Relaxed structures from a DFT study of Ag at the Σ7 (21-30)[0001] symmetric tilt grain boundary in hcp Ru

They can include metastable forms and reference structures, such as a clean host or a free molecule. Learned potentials proposed many of the starting structures, and made any amorphous part.

A slab (Ru108, net moment 5.6 μB), relaxed in r2SCAN with the first 16 atoms held:
108
Lattice="4.2623 7.1544 0 -4.2623 7.1544 0 0 0 36.46" pbc="T T F"
Ru 1.067 2.347 16.278
Ru 1.067 9.502 16.278
Ru -1.064 6.462 17.182
Ru 3.198 6.462 17.182
Ru 1.067 4.999 17.436
Ru 1.067 12.153 17.436
Ru -1.064 8.826 17.639
Ru 3.198 8.826 17.639
Ru 1.067 2.718 18.807
Ru -1.064 4.32 18.838
Ru 1.067 9.873 18.807
Ru -1.064 11.473 18.838
Ru -3.195 7.293 19.244
Ru 1.067 7.293 19.244
Ru -1.064 8.841 20.022
Ru 3.198 8.842 20.022
Ru -1.064 4.442 6.503
Ru -1.064 11.597 6.503
Ru 1.067 2.882 6.757
Ru 1.067 10.037 6.757
Ru -1.064 6.93 7.323
Ru 3.198 6.93 7.323
Ru -3.195 5.443 7.581
Ru 1.067 5.443 7.581
Ru -1.064 2.341 8.142
Ru -1.064 9.495 8.142
Ru -3.195 8.003 8.432
Ru 1.067 8.003 8.432
Ru -1.064 4.934 9.028
Ru -1.064 12.088 9.028
Ru 1.067 3.41 9.303
Ru 1.067 10.565 9.303
Ru -1.064 7.469 9.899
Ru 3.198 7.469 9.899
Ru -3.195 5.951 10.221
Ru 1.067 5.951 10.221
Ru -1.064 2.875 10.799
Ru -1.064 10.03 10.799
Ru -3.195 8.494 11.066
Ru 1.067 8.494 11.066
Ru -1.064 5.438 11.723
Ru 3.198 5.438 11.723
Ru 1.067 3.908 11.99
Ru 1.067 11.062 11.99
Ru -1.064 7.978 12.538
Ru 3.198 7.978 12.538
Ru -3.195 6.455 12.91
Ru 1.067 6.455 12.91
Ru -1.064 3.386 13.449
Ru -1.064 10.541 13.449
Ru 1.067 1.853 13.683
Ru 1.067 9.008 13.683
Ru -1.064 5.928 14.39
Ru 3.198 5.928 14.39
Ru 1.067 4.403 14.683
Ru 1.067 11.557 14.683
Ru -1.064 8.488 15.116
Ru 3.198 8.488 15.116
Ru -3.195 6.971 15.552
Ru 1.067 6.971 15.552
Ru -1.064 3.916 16.167
Ru -1.064 11.07 16.167
Ru 1.067 4.814 20.316
Ru 1.067 11.969 20.316
Ru -1.064 6.302 20.596
Ru 3.198 6.302 20.596
Ru 1.067 2.236 21.374
Ru 1.067 9.39 21.374
Ru -1.064 3.785 21.547
Ru -1.064 10.939 21.547
Ru -3.195 6.845 22.091
Ru 1.067 6.845 22.091
Ru -1.064 8.362 22.531
Ru 3.198 8.362 22.531
Ru 1.067 4.296 23.026
Ru 1.067 11.45 23.026
Ru -1.064 5.835 23.305
Ru 3.198 5.835 23.304
Ru -3.195 8.877 23.977
Ru 1.067 8.877 23.977
Ru -1.064 3.266 24.227
Ru -1.064 10.42 24.227
Ru -3.195 6.339 24.78
Ru 1.067 6.338 24.78
Ru -1.064 7.86 25.15
Ru 3.198 7.86 25.15
Ru 1.067 3.783 25.695
Ru 1.067 10.938 25.695
Ru -1.064 5.309 25.962
Ru -1.064 12.464 25.961
Ru -3.196 8.409 26.614
Ru 1.067 8.409 26.614
Ru -1.064 2.785 26.908
Ru -1.064 9.939 26.908
Ru -3.195 5.826 27.438
Ru 1.067 5.826 27.438
Ru -1.064 7.34 27.794
Ru 3.198 7.34 27.794
Ru 1.067 3.287 28.35
Ru 1.067 10.441 28.35
Ru -1.064 4.813 28.643
Ru -1.064 11.967 28.642
Ru -3.195 7.732 29.194
Ru 1.067 7.732 29.194
Ru -1.064 2.219 29.443
Ru -1.064 9.374 29.443
Ru -3.197 5.501 29.959
Ru 1.068 5.501 29.958
